Relaxed structures: Pnnm NiSb2(101) on P42/mnm MgSb2O6(100)

2 cells of NiSb2(101) on 2 of MgSb2O6(100), with [11-1] along [001]; the film is strained by +4.2% and +1.7% in the plane and −2.0% along its normal. The learned potential PET-MAD placed the film on the substrate, for up to three pairs of terminations. DFT then relaxed up to 6 Å on each side of the interface, with the rest of the substrate held and the rest of the film rigid, and the same atoms of each slab alone.

The interface (16 Mg, 16 Ni, 96 O and 64 Sb atoms), relaxed in r2SCAN+rVV10:
192
Lattice="0 9.2538 0 -9.3006 0 0 0 0 43.2" pbc="T T F"
O -6.383 2.961 6.596
O -1.733 2.961 6.596
O -6.38 6.292 6.597
O -1.729 6.292 6.597
O -6.156 0 6.726
O -1.505 0 6.726
Mg -6.933 4.627 7.57
Mg -2.282 4.627 7.57
Sb -6.891 1.557 7.704
Sb -2.241 1.557 7.704
Sb -6.89 7.695 7.704
Sb -2.24 7.695 7.704
O -7.99 0 8.43
O -3.34 0 8.43
O -8.031 3.017 8.542
O -3.381 3.017 8.542
O -8.033 6.237 8.541
O -3.382 6.237 8.541
O -5.605 4.627 9.147
O -0.955 4.627 9.147
O -5.622 1.556 9.181
O -0.971 1.556 9.181
O -5.623 7.698 9.182
O -0.973 7.698 9.182
Sb -4.665 3.082 10.032
Sb -0.014 3.082 10.032
Sb -4.665 6.173 10.031
Sb -0.015 6.173 10.031
Mg -9.277 0 10.059
Mg -4.627 0 10.059
O -8.358 1.589 10.942
O -3.708 1.589 10.942
O -8.414 4.628 10.909
O -3.764 4.628 10.909
O -8.358 7.665 10.942
O -3.708 7.665 10.942
O -6.079 0.001 11.497
O -1.429 0.001 11.497
O -6.045 3.043 11.46
O -1.395 3.043 11.46
O -6.044 6.211 11.461
O -1.394 6.211 11.461
Sb -6.975 1.55 12.375
Sb -2.325 1.55 12.375
Mg -6.975 4.627 12.375
Mg -2.325 4.627 12.375
Sb -6.975 7.703 12.375
Sb -2.325 7.703 12.375
O -7.864 0 13.264
O -3.213 0 13.264
O -7.896 3.041 13.296
O -3.246 3.041 13.296
O -7.896 6.212 13.296
O -3.246 6.212 13.296
O -5.571 1.585 13.78
O -0.921 1.585 13.78
O -5.539 4.627 13.812
O -0.888 4.627 13.812
O -5.571 7.668 13.78
O -0.921 7.668 13.78
Mg -4.65 0 14.7
Mg 0 0 14.7
Sb -4.65 3.076 14.7
Sb 0 3.076 14.7
Sb -4.65 6.177 14.7
Sb 0 6.177 14.7
O -8.38 1.585 15.621
O -3.729 1.585 15.621
O -8.412 4.627 15.589
O -3.762 4.627 15.589
O -8.38 7.668 15.621
O -3.729 7.668 15.621
O -6.087 0 16.137
O -1.437 0 16.137
O -6.055 3.041 16.105
O -1.404 3.041 16.105
O -6.055 6.212 16.105
O -1.404 6.212 16.105
Sb -6.975 1.55 17.026
Sb -2.325 1.55 17.026
Mg -6.975 4.627 17.026
Mg -2.325 4.627 17.026
Sb -6.975 7.703 17.026
Sb -2.325 7.703 17.026
O -7.864 0 17.914
O -3.213 0 17.914
O -7.896 3.041 17.946
O -3.246 3.041 17.946
O -7.896 6.212 17.946
O -3.246 6.212 17.946
O -5.571 1.585 18.43
O -0.921 1.585 18.43
O -5.571 7.668 18.43
O -0.921 7.668 18.43
O -5.539 4.627 18.462
O -0.888 4.627 18.462
Mg -4.65 0 19.351
Mg 0 0 19.351
Sb -4.65 3.076 19.351
Sb 0 3.076 19.351
Sb -4.65 6.177 19.351
Sb 0 6.177 19.351
O -8.396 7.684 20.243
O -3.742 7.674 20.239
O -8.381 1.607 20.304
O -3.724 1.615 20.303
O -8.418 4.634 20.256
O -3.765 4.627 20.258
O -1.455 0.027 20.75
O -6.088 6.189 20.697
O -1.4 6.216 20.741
O -6.102 0.085 20.762
O -1.39 3.044 20.808
O -6.042 3.059 20.814
Sb -6.95 7.744 21.551
Sb -2.323 7.728 21.604
Sb -2.316 1.549 21.724
Mg -2.315 4.625 21.738
Sb -7.002 1.602 21.752
Mg -6.962 4.627 21.76
O -3.248 6.271 22.547
O -3.258 9.221 22.514
O -7.842 6.302 22.582
O -7.839 9.213 22.554
O -7.958 3.053 22.707
O -3.203 2.99 22.771
O -5.533 7.654 22.859
O -0.943 1.447 23.144
O -0.986 7.721 23.054
O -5.638 1.579 23.213
O -0.898 4.758 23.197
O -5.557 4.667 23.32
Mg -4.768 9.159 23.841
Sb -4.637 6.222 23.917
Sb -9.25 6.257 23.895
Mg -9.211 9.21 23.996
Sb -0.063 2.96 24.21
Sb -4.541 2.9 24.299
O -8.143 1.371 24.947
O -3.707 1.041 25.011
O -8.243 4.965 25.012
O -3.349 5.324 25.069
O -8.975 7.634 25.212
O -4.918 7.615 25.228
Sb -7.377 1.772 26.784
Sb -2.657 6.31 26.772
Sb -3.876 0.645 26.966
Sb -8.543 5.055 27.044
Ni -0.24 7.342 27.169
Ni -4.82 7.535 27.234
Ni -5.015 2.804 27.36
Ni -0.262 2.812 27.479
Sb -1.17 0.46 27.866
Sb -2.629 3.715 27.918
Sb -5.831 5.162 27.887
Sb -7.218 8.376 27.889
Sb -1.007 6.801 29.611
Sb -5.69 2.157 29.743
Sb -4.323 8.081 29.677
Sb -8.979 3.485 29.85
Ni -6.629 4.497 30.307
Ni -2.005 4.453 30.327
Ni -6.639 9.081 30.304
Ni -1.982 9.097 30.276
Sb -3.029 2.125 30.93
Sb -4.295 5.47 30.941
Sb -7.691 6.775 30.913
Sb -8.944 0.811 30.952
Sb -5.873 0.427 32.703
Sb -7.223 3.709 32.703
Sb -1.222 5.054 32.703
Sb -2.573 8.336 32.703
Ni -8.167 1.402 33.4
Ni -3.559 1.363 33.399
Ni -8.21 5.989 33.399
Ni -3.517 6.029 33.4
Sb -1.237 2.378 33.797
Sb -4.542 3.72 33.8
Sb -5.887 7.004 33.797
Sb -9.192 8.347 33.8
Sb -3.501 0.024 35.698
Sb -6.833 1.34 35.699
Sb -8.151 4.65 35.698
Sb -2.182 5.967 35.699
Ni -9.152 2.269 35.828
Ni -4.443 2.333 35.828
Ni -4.502 6.896 35.828
Ni -9.093 6.96 35.828
Sb -2.12 3.201 36.628
Sb -5.385 4.586 36.634
Sb -6.77 7.828 36.628
Sb -0.734 9.213 36.634

The strained slab of Pnnm NiSb2(101) alone (16 Ni and 32 Sb atoms), relaxed in r2SCAN+rVV10:
48
Lattice="0 9.2538 0 -9.3006 0 0 0 0 23.04" pbc="T T F"
Sb -4.854 1.314 6.633
Sb -8.129 2.685 6.638
Sb -0.203 5.941 6.633
Sb -3.478 7.312 6.638
Ni -5.803 3.561 7.417
Ni -1.089 3.626 7.416
Ni -1.152 8.188 7.417
Ni -5.739 8.253 7.416
Sb -2.126 1.249 7.606
Sb -3.414 4.588 7.609
Sb -6.777 5.875 7.606
Sb -8.064 9.215 7.609
Sb -5.816 2.276 9.498
Sb -9.106 3.632 9.499
Sb -1.166 6.903 9.498
Sb -4.456 8.258 9.499
Ni -6.78 4.625 9.998
Ni -2.168 4.588 9.998
Ni -6.818 9.214 9.998
Ni -2.129 9.252 9.998
Sb -9.085 0.963 10.621
Sb -3.143 2.254 10.62
Sb -4.435 5.59 10.621
Sb -7.793 6.881 10.62
Sb -5.898 0.425 12.388
Sb -7.249 3.708 12.388
Sb -1.248 5.052 12.388
Sb -2.598 8.335 12.388
Ni -8.193 1.401 13.085
Ni -3.585 1.361 13.084
Ni -8.235 5.988 13.084
Ni -3.543 6.027 13.085
Sb -1.262 2.376 13.482
Sb -4.568 3.718 13.485
Sb -5.913 7.003 13.482
Sb -9.218 8.345 13.485
Sb -3.527 0.022 15.384
Sb -6.859 1.338 15.384
Sb -8.177 4.649 15.384
Sb -2.208 5.965 15.384
Ni -9.178 2.267 15.514
Ni -4.468 2.331 15.513
Ni -4.528 6.894 15.514
Ni -9.119 6.958 15.513
Sb -2.146 3.2 16.313
Sb -5.41 4.585 16.32
Sb -6.796 7.826 16.313
Sb -0.76 9.211 16.32
